Relaxed structures from a DFT study of the reaction ZnEt2 → ZnEt* + Et* (dissociative adsorption) on bare Mo(110)

They can include metastable forms and reference structures, such as a clean host or a free molecule. Learned potentials proposed many of the starting structures, and made any amorphous part.

A slab (C4H10Mo64Zn), relaxed in r2SCAN+rVV10 with the first 32 atoms held:
79
Lattice="10.8912 0 0 -3.6304 10.2683 0 0 0 25" pbc="T T F"
Mo 0.908 1.284 6
Mo 3.63 1.284 6
Mo 6.353 1.284 6
Mo 9.076 1.284 6
Mo 0 3.851 6
Mo 2.723 3.851 6
Mo 5.446 3.851 6
Mo 8.168 3.851 6
Mo -0.908 6.418 6
Mo 1.815 6.418 6
Mo 4.538 6.418 6
Mo 7.261 6.418 6
Mo -1.815 8.985 6
Mo 0.908 8.985 6
Mo 3.63 8.985 6
Mo 6.353 8.985 6
Mo 0 0 8.223
Mo 2.723 0 8.223
Mo 5.446 0 8.223
Mo 8.168 0 8.223
Mo -0.908 2.567 8.223
Mo 1.815 2.567 8.223
Mo 4.538 2.567 8.223
Mo 7.261 2.567 8.223
Mo -1.815 5.134 8.223
Mo 0.908 5.134 8.223
Mo 3.63 5.134 8.223
Mo 6.353 5.134 8.223
Mo -2.723 7.701 8.223
Mo 0 7.701 8.223
Mo 2.723 7.701 8.223
Mo 5.446 7.701 8.223
Mo 0.906 1.286 10.448
Mo 2.727 3.848 10.448
Mo 8.173 3.854 10.444
Mo 4.536 6.418 10.448
Mo 0.906 8.98 10.443
Mo 6.352 8.986 10.443
Mo 3.641 1.276 10.46
Mo 6.349 1.286 10.459
Mo 9.065 1.295 10.463
Mo 0.009 3.849 10.457
Mo 5.457 3.843 10.461
Mo -0.908 6.419 10.461
Mo 1.82 6.411 10.458
Mo 7.256 6.424 10.451
Mo -1.823 8.987 10.451
Mo 3.617 8.992 10.462
Mo -0.888 2.567 12.591
Mo 1.822 2.568 12.588
Mo 4.532 2.57 12.583
Mo 0.918 5.127 12.593
Mo 3.631 5.126 12.588
Mo -1.805 5.154 12.558
Mo 6.346 5.162 12.573
Mo -0.016 7.684 12.561
Mo 2.728 7.682 12.587
Mo 5.451 7.705 12.587
Mo 8.155 7.709 12.591
Mo -0.937 10.264 12.572
Mo 4.55 10.257 12.554
Mo 7.258 10.261 12.586
Mo 7.283 2.609 12.695
Mo 1.784 10.233 12.693
Zn 6.472 1.201 14.675
H 7.546 3.753 14.804
H 0.799 9.618 14.784
H 9.687 2.456 15.073
H 2.758 8.079 15.147
C 7.54 2.784 15.335
C 1.681 9.968 15.352
C 8.931 2.48 15.876
C 2.421 8.77 15.935
H 4.853 0.313 16.14
H 6.828 2.971 16.152
H 8.991 1.5 16.357
H 3.326 9.059 16.476
H 9.267 3.236 16.593
H 1.788 8.188 16.613

A slab (C4H10Mo64Zn), relaxed in r2SCAN+rVV10 with the first 32 atoms held:
79
Lattice="10.8912 0 0 -3.6304 10.2683 0 0 0 25" pbc="T T F"
Mo 0.908 1.284 6
Mo 3.63 1.284 6
Mo 6.353 1.284 6
Mo 9.076 1.284 6
Mo 0 3.851 6
Mo 2.723 3.851 6
Mo 5.446 3.851 6
Mo 8.168 3.851 6
Mo -0.908 6.418 6
Mo 1.815 6.418 6
Mo 4.538 6.418 6
Mo 7.261 6.418 6
Mo -1.815 8.985 6
Mo 0.908 8.985 6
Mo 3.63 8.985 6
Mo 6.353 8.985 6
Mo 0 0 8.223
Mo 2.723 0 8.223
Mo 5.446 0 8.223
Mo 8.168 0 8.223
Mo -0.908 2.567 8.223
Mo 1.815 2.567 8.223
Mo 4.538 2.567 8.223
Mo 7.261 2.567 8.223
Mo -1.815 5.134 8.223
Mo 0.908 5.134 8.223
Mo 3.63 5.134 8.223
Mo 6.353 5.134 8.223
Mo -2.723 7.701 8.223
Mo 0 7.701 8.223
Mo 2.723 7.701 8.223
Mo 5.446 7.701 8.223
Mo 0.895 1.266 10.432
Mo 3.636 1.28 10.447
Mo -0.004 3.856 10.447
Mo 4.55 6.434 10.431
Mo 6.327 1.302 10.475
Mo 9.069 1.288 10.455
Mo 5.449 3.846 10.45
Mo 2.723 3.851 10.452
Mo 8.168 3.851 10.461
Mo -0.882 6.4 10.475
Mo 1.81 6.42 10.451
Mo 7.267 6.414 10.454
Mo -1.809 8.98 10.455
Mo 0.908 8.984 10.462
Mo 3.625 8.99 10.454
Mo 6.353 8.985 10.455
Mo 1.754 2.482 12.49
Mo 3.691 5.22 12.499
Mo 5.428 0.009 12.579
Mo 8.166 0.001 12.595
Mo 7.246 2.579 12.583
Mo 9.961 2.555 12.591
Mo -1.802 5.12 12.579
Mo 6.375 5.149 12.591
Mo -2.721 7.7 12.595
Mo 0.016 7.692 12.583
Mo 2.729 7.727 12.59
Mo 5.453 7.713 12.58
Mo -0.912 10.243 12.592
Mo 7.255 10.259 12.579
Mo 4.475 2.611 12.793
Mo 0.972 5.088 12.793
Zn 2.722 3.849 14.561
H 5.12 2.352 14.758
H 0.506 5.607 14.76
C 4.246 2.754 15.354
C 1.177 4.918 15.354
H 3.182 0.874 15.625
H -0.234 3.28 15.619
H 4.743 3.526 15.95
H 1.738 5.642 15.953
C 3.713 1.619 16.222
C 0.285 4.032 16.218
H 4.523 1.103 16.749
H -0.476 4.62 16.742
H 3.016 1.993 16.976
H 0.869 3.501 16.974

A slab (C4H10Mo64Zn), relaxed in r2SCAN+rVV10 with the first 32 atoms held:
79
Lattice="10.8912 0 0 -3.6304 10.2683 0 0 0 25" pbc="T T F"
Mo 0.908 1.284 6
Mo 3.63 1.284 6
Mo 6.353 1.284 6
Mo 9.076 1.284 6
Mo 0 3.851 6
Mo 2.723 3.851 6
Mo 5.446 3.851 6
Mo 8.168 3.851 6
Mo -0.908 6.418 6
Mo 1.815 6.418 6
Mo 4.538 6.418 6
Mo 7.261 6.418 6
Mo -1.815 8.985 6
Mo 0.908 8.985 6
Mo 3.63 8.985 6
Mo 6.353 8.985 6
Mo 0 0 8.223
Mo 2.723 0 8.223
Mo 5.446 0 8.223
Mo 8.168 0 8.223
Mo -0.908 2.567 8.223
Mo 1.815 2.567 8.223
Mo 4.538 2.567 8.223
Mo 7.261 2.567 8.223
Mo -1.815 5.134 8.223
Mo 0.908 5.134 8.223
Mo 3.63 5.134 8.223
Mo 6.353 5.134 8.223
Mo -2.723 7.701 8.223
Mo 0 7.701 8.223
Mo 2.723 7.701 8.223
Mo 5.446 7.701 8.223
Mo 0.897 1.275 10.437
Mo 3.632 1.281 10.448
Mo 9.074 1.284 10.448
Mo 5.447 3.85 10.45
Mo 4.544 6.432 10.435
Mo 3.628 8.986 10.449
Mo 6.328 1.301 10.469
Mo 2.742 3.837 10.457
Mo 8.17 3.849 10.459
Mo -0.005 3.856 10.452
Mo -0.899 6.412 10.466
Mo 1.808 6.419 10.453
Mo 7.263 6.414 10.458
Mo -1.811 8.982 10.457
Mo 0.91 8.983 10.461
Mo 6.356 8.985 10.452
Mo 1.775 2.516 12.534
Mo 3.662 5.193 12.532
Mo 8.172 -0.001 12.583
Mo 10.887 0.001 12.581
Mo 7.267 2.579 12.564
Mo 9.975 2.566 12.59
Mo -1.799 5.131 12.589
Mo 0.94 5.111 12.65
Mo 6.366 5.149 12.588
Mo 0.007 7.688 12.591
Mo 2.721 7.708 12.595
Mo 5.443 7.704 12.58
Mo 8.165 7.702 12.594
Mo -0.919 10.247 12.583
Mo 1.809 10.261 12.567
Mo 4.492 2.606 12.843
H 5.268 1.874 14.526
Zn 2.803 3.808 14.682
C 4.555 2.57 15.119
H 5.985 4.17 15.49
H 3.963 1.845 15.687
C 5.415 3.419 16.044
H 0.925 4.745 16.116
C 1.875 4.266 16.369
H 6.129 2.803 16.601
H 1.073 2.272 16.739
H 4.796 3.943 16.776
H 2.49 5.023 16.867
C 1.655 3.043 17.252
H 2.599 2.586 17.56
H 1.111 3.299 18.169

A slab (C4H10Mo64Zn), relaxed in r2SCAN+rVV10 with the first 32 atoms held:
79
Lattice="10.8912 0 0 -3.6304 10.2683 0 0 0 25" pbc="T T F"
Mo 0.908 1.284 6
Mo 3.63 1.284 6
Mo 6.353 1.284 6
Mo 9.076 1.284 6
Mo 0 3.851 6
Mo 2.723 3.851 6
Mo 5.446 3.851 6
Mo 8.168 3.851 6
Mo -0.908 6.418 6
Mo 1.815 6.418 6
Mo 4.538 6.418 6
Mo 7.261 6.418 6
Mo -1.815 8.985 6
Mo 0.908 8.985 6
Mo 3.63 8.985 6
Mo 6.353 8.985 6
Mo 0 0 8.223
Mo 2.723 0 8.223
Mo 5.446 0 8.223
Mo 8.168 0 8.223
Mo -0.908 2.567 8.223
Mo 1.815 2.567 8.223
Mo 4.538 2.567 8.223
Mo 7.261 2.567 8.223
Mo -1.815 5.134 8.223
Mo 0.908 5.134 8.223
Mo 3.63 5.134 8.223
Mo 6.353 5.134 8.223
Mo -2.723 7.701 8.223
Mo 0 7.701 8.223
Mo 2.723 7.701 8.223
Mo 5.446 7.701 8.223
Mo 3.621 1.282 10.444
Mo 5.459 3.857 10.445
Mo 8.17 3.852 10.45
Mo 1.816 6.415 10.447
Mo 7.265 6.424 10.444
Mo 0.913 8.978 10.448
Mo 0.898 1.288 10.455
Mo 6.336 1.295 10.464
Mo 9.071 1.286 10.451
Mo 0.008 3.845 10.453
Mo 2.742 3.834 10.47
Mo -0.904 6.416 10.453
Mo 4.537 6.417 10.456
Mo -1.815 8.981 10.458
Mo 3.63 8.987 10.45
Mo 6.352 8.992 10.459
Mo -0.917 10.232 12.54
Mo 8.165 0.006 12.593
Mo 1.795 2.563 12.628
Mo 7.251 2.565 12.594
Mo 9.971 2.563 12.58
Mo -1.803 5.128 12.581
Mo 0.907 5.149 12.579
Mo 3.637 5.15 12.566
Mo 6.383 5.174 12.606
Mo -2.722 7.701 12.579
Mo 0.006 7.688 12.593
Mo 2.722 7.702 12.589
Mo 5.44 7.717 12.585
Mo 1.817 10.241 12.576
Mo 7.245 10.262 12.59
Mo 4.525 2.546 12.739
H 1.902 2.024 14.712
Zn 5.532 3.913 14.686
H 4.257 1.216 15.049
C 4.065 2.296 15.05
H 2.364 3.644 15.347
C 2.607 2.58 15.384
H 6.912 5.892 15.625
H 4.656 2.611 15.942
H 4.502 6.599 15.932
C 6.171 5.206 16.044
H 2.308 2.198 16.368
C 5.009 5.97 16.67
H 6.7 4.586 16.777
H 4.255 5.303 17.096
H 5.35 6.628 17.478

A slab (C4H10Mo64Zn), relaxed in r2SCAN+rVV10 with the first 32 atoms held:
79
Lattice="10.8912 0 0 -3.6304 10.2683 0 0 0 25" pbc="T T F"
Mo 0.908 1.284 6
Mo 3.63 1.284 6
Mo 6.353 1.284 6
Mo 9.076 1.284 6
Mo 0 3.851 6
Mo 2.723 3.851 6
Mo 5.446 3.851 6
Mo 8.168 3.851 6
Mo -0.908 6.418 6
Mo 1.815 6.418 6
Mo 4.538 6.418 6
Mo 7.261 6.418 6
Mo -1.815 8.985 6
Mo 0.908 8.985 6
Mo 3.63 8.985 6
Mo 6.353 8.985 6
Mo 0 0 8.223
Mo 2.723 0 8.223
Mo 5.446 0 8.223
Mo 8.168 0 8.223
Mo -0.908 2.567 8.223
Mo 1.815 2.567 8.223
Mo 4.538 2.567 8.223
Mo 7.261 2.567 8.223
Mo -1.815 5.134 8.223
Mo 0.908 5.134 8.223
Mo 3.63 5.134 8.223
Mo 6.353 5.134 8.223
Mo -2.723 7.701 8.223
Mo 0 7.701 8.223
Mo 2.723 7.701 8.223
Mo 5.446 7.701 8.223
Mo 9.068 1.288 10.448
Mo 2.732 3.849 10.443
Mo -0.006 3.86 10.445
Mo 8.185 3.854 10.447
Mo 6.356 8.976 10.44
Mo 0.909 1.288 10.45
Mo 3.648 1.277 10.461
Mo 6.345 1.288 10.454
Mo 5.455 3.841 10.465
Mo -0.911 6.419 10.462
Mo 1.81 6.422 10.451
Mo 4.532 6.417 10.453
Mo 7.258 6.413 10.459
Mo -1.81 8.984 10.458
Mo 0.905 8.971 10.451
Mo 3.624 8.981 10.454
Mo 5.477 0.011 12.621
Mo 7.263 2.54 12.619
Mo 9.971 2.541 12.623
Mo 1.817 2.572 12.563
Mo 0.896 5.132 12.583
Mo 9.072 5.118 12.591
Mo 3.625 5.152 12.556
Mo 6.349 5.155 12.578
Mo -2.716 7.703 12.597
Mo 0.017 7.705 12.592
Mo 2.725 7.728 12.599
Mo 5.459 7.702 12.591
Mo 4.598 10.234 12.577
Mo -0.931 10.265 12.592
Mo 7.26 10.253 12.594
Mo 4.544 2.567 12.695
C 5.761 1.713 14.393
H 3.921 3.02 14.588
H 5.76 0.63 14.692
H 6.793 2.062 14.674
Zn 0.603 1.515 14.756
C 4.726 2.472 15.204
H 4.127 1.815 15.834
H 5.17 3.277 15.789
H -0.752 10.165 16.019
H -2.207 9.334 16.519
C 1.244 1.238 16.596
C -1.589 10.21 16.727
H 1.851 2.109 16.867
H 0.38 1.238 17.267
H -1.168 10.082 17.731

A slab (C4H10Mo64Zn), relaxed in r2SCAN+rVV10 with the first 32 atoms held:
79
Lattice="10.8912 0 0 -3.6304 10.2683 0 0 0 25" pbc="T T F"
Mo 0.908 1.284 6
Mo 3.63 1.284 6
Mo 6.353 1.284 6
Mo 9.076 1.284 6
Mo 0 3.851 6
Mo 2.723 3.851 6
Mo 5.446 3.851 6
Mo 8.168 3.851 6
Mo -0.908 6.418 6
Mo 1.815 6.418 6
Mo 4.538 6.418 6
Mo 7.261 6.418 6
Mo -1.815 8.985 6
Mo 0.908 8.985 6
Mo 3.63 8.985 6
Mo 6.353 8.985 6
Mo 0 0 8.223
Mo 2.723 0 8.223
Mo 5.446 0 8.223
Mo 8.168 0 8.223
Mo -0.908 2.567 8.223
Mo 1.815 2.567 8.223
Mo 4.538 2.567 8.223
Mo 7.261 2.567 8.223
Mo -1.815 5.134 8.223
Mo 0.908 5.134 8.223
Mo 3.63 5.134 8.223
Mo 6.353 5.134 8.223
Mo -2.723 7.701 8.223
Mo 0 7.701 8.223
Mo 2.723 7.701 8.223
Mo 5.446 7.701 8.223
Mo 9.07 1.288 10.45
Mo -0.006 3.86 10.446
Mo 2.733 3.85 10.442
Mo 8.185 3.855 10.446
Mo 0.904 8.972 10.449
Mo 6.354 8.974 10.438
Mo 0.91 1.287 10.45
Mo 3.648 1.278 10.46
Mo 6.345 1.288 10.454
Mo 5.456 3.841 10.465
Mo -0.911 6.419 10.462
Mo 1.81 6.423 10.451
Mo 4.533 6.416 10.454
Mo 7.259 6.413 10.459
Mo -1.81 8.985 10.459
Mo 3.624 8.982 10.454
Mo 5.472 0.009 12.618
Mo 7.26 2.54 12.622
Mo 9.964 2.544 12.614
Mo 1.819 2.57 12.561
Mo 0.897 5.129 12.581
Mo 3.625 5.15 12.555
Mo 9.071 5.117 12.593
Mo 6.35 5.152 12.577
Mo -2.712 7.699 12.598
Mo 0.014 7.704 12.591
Mo 2.723 7.726 12.597
Mo 5.459 7.706 12.586
Mo 4.6 10.234 12.578
Mo -0.937 10.267 12.598
Mo 7.261 10.252 12.599
Mo 4.546 2.565 12.695
C 5.757 1.697 14.391
H 3.926 3.011 14.596
H 5.765 0.61 14.68
Zn 0.671 1.461 14.75
H 6.786 2.049 14.68
C 4.713 2.436 15.209
H 4.098 1.762 15.806
H 5.15 3.22 15.828
C 0.857 1.608 16.701
H 1.561 2.422 16.906
H -0.952 2.793 16.987
H 1.31 0.686 17.076
H 9.691 1.062 17.177
C -0.494 1.875 17.363
H -0.401 1.98 18.45

A slab (C4H10Mo64Zn), relaxed in r2SCAN+rVV10 with the first 32 atoms held:
79
Lattice="10.8912 0 0 -3.6304 10.2683 0 0 0 25" pbc="T T F"
Mo 0.908 1.284 6
Mo 3.63 1.284 6
Mo 6.353 1.284 6
Mo 9.076 1.284 6
Mo 0 3.851 6
Mo 2.723 3.851 6
Mo 5.446 3.851 6
Mo 8.168 3.851 6
Mo -0.908 6.418 6
Mo 1.815 6.418 6
Mo 4.538 6.418 6
Mo 7.261 6.418 6
Mo -1.815 8.985 6
Mo 0.908 8.985 6
Mo 3.63 8.985 6
Mo 6.353 8.985 6
Mo 0 0 8.223
Mo 2.723 0 8.223
Mo 5.446 0 8.223
Mo 8.168 0 8.223
Mo -0.908 2.567 8.223
Mo 1.815 2.567 8.223
Mo 4.538 2.567 8.223
Mo 7.261 2.567 8.223
Mo -1.815 5.134 8.223
Mo 0.908 5.134 8.223
Mo 3.63 5.134 8.223
Mo 6.353 5.134 8.223
Mo -2.723 7.701 8.223
Mo 0 7.701 8.223
Mo 2.723 7.701 8.223
Mo 5.446 7.701 8.223
Mo 6.358 1.278 10.441
Mo 2.726 3.855 10.45
Mo 8.172 3.855 10.436
Mo 7.261 6.426 10.444
Mo 0.916 8.979 10.445
Mo 6.355 8.975 10.443
Mo 0.904 1.29 10.457
Mo 3.619 1.29 10.453
Mo 9.08 1.28 10.461
Mo 0.012 3.843 10.465
Mo 5.445 3.852 10.454
Mo -0.908 6.419 10.452
Mo 1.816 6.415 10.461
Mo 4.532 6.417 10.461
Mo -1.814 8.982 10.458
Mo 3.636 8.985 10.46
Mo 5.46 0.002 12.599
Mo 8.162 0.008 12.573
Mo 4.53 2.553 12.576
Mo 7.267 2.577 12.609
Mo 9.932 2.614 12.603
Mo -1.815 5.132 12.594
Mo 0.903 5.148 12.587
Mo 3.632 5.119 12.607
Mo 6.359 5.154 12.587
Mo 0.005 7.695 12.598
Mo 2.724 7.698 12.591
Mo 5.451 7.703 12.596
Mo 8.162 7.715 12.589
Mo -0.835 10.225 12.555
Mo -3.581 10.26 12.624
Mo 1.779 2.558 12.721
C 0.278 1.698 14.341
H 0.071 0.619 14.617
H 2.429 2.455 14.624
H -0.647 2.227 14.699
Zn 5.803 3.615 14.762
C 1.455 2.179 15.178
H 1.827 1.396 15.839
H 1.211 3.071 15.753
C 5.59 3.725 16.712
H 3.417 3.857 16.77
H 4.033 2.211 16.91
H 5.767 4.767 16.997
H 6.392 3.129 17.159
C 4.222 3.25 17.194
H 4.126 3.307 18.284

A slab (C4H10Mo64Zn), relaxed in r2SCAN+rVV10 with the first 32 atoms held:
79
Lattice="10.8912 0 0 -3.6304 10.2683 0 0 0 25" pbc="T T F"
Mo 0.908 1.284 6
Mo 3.63 1.284 6
Mo 6.353 1.284 6
Mo 9.076 1.284 6
Mo 0 3.851 6
Mo 2.723 3.851 6
Mo 5.446 3.851 6
Mo 8.168 3.851 6
Mo -0.908 6.418 6
Mo 1.815 6.418 6
Mo 4.538 6.418 6
Mo 7.261 6.418 6
Mo -1.815 8.985 6
Mo 0.908 8.985 6
Mo 3.63 8.985 6
Mo 6.353 8.985 6
Mo 0 0 8.223
Mo 2.723 0 8.223
Mo 5.446 0 8.223
Mo 8.168 0 8.223
Mo -0.908 2.567 8.223
Mo 1.815 2.567 8.223
Mo 4.538 2.567 8.223
Mo 7.261 2.567 8.223
Mo -1.815 5.134 8.223
Mo 0.908 5.134 8.223
Mo 3.63 5.134 8.223
Mo 6.353 5.134 8.223
Mo -2.723 7.701 8.223
Mo 0 7.701 8.223
Mo 2.723 7.701 8.223
Mo 5.446 7.701 8.223
Mo 0.895 1.277 10.45
Mo 6.348 1.293 10.443
Mo -0.917 6.417 10.441
Mo 1.822 6.411 10.447
Mo 4.536 6.434 10.446
Mo 3.642 8.982 10.446
Mo 3.619 1.297 10.46
Mo 9.082 1.281 10.451
Mo -0.002 3.844 10.454
Mo 2.73 3.844 10.454
Mo 8.169 3.846 10.454
Mo 5.432 3.856 10.465
Mo 7.258 6.414 10.459
Mo -1.817 8.99 10.457
Mo 0.912 8.987 10.451
Mo 6.355 8.983 10.461
Mo -0.004 0.013 12.591
Mo 5.448 0.001 12.563
Mo -0.883 2.574 12.597
Mo 1.814 2.598 12.618
Mo 7.277 2.568 12.556
Mo -1.818 5.146 12.588
Mo 3.604 5.127 12.62
Mo 6.372 5.137 12.577
Mo 0.856 5.177 12.576
Mo -2.726 7.709 12.597
Mo -0.015 7.694 12.594
Mo 2.703 7.681 12.622
Mo 5.431 7.69 12.592
Mo -0.905 10.243 12.59
Mo 4.538 10.256 12.583
Mo 4.535 2.57 12.695
C 3.317 3.432 14.39
H 5.164 2.135 14.592
H 2.293 3.074 14.685
H 3.304 4.521 14.674
Zn 1.238 8.768 14.757
C 4.371 2.703 15.206
H 3.946 1.913 15.825
H 4.976 3.385 15.803
H 2.522 0.041 16.011
H -1.378 8.633 16.43
C 0.712 9.237 16.593
C -0.787 9.514 16.694
H 1.301 10.109 16.899
H 1.004 8.415 17.254
H -1.086 9.817 17.704
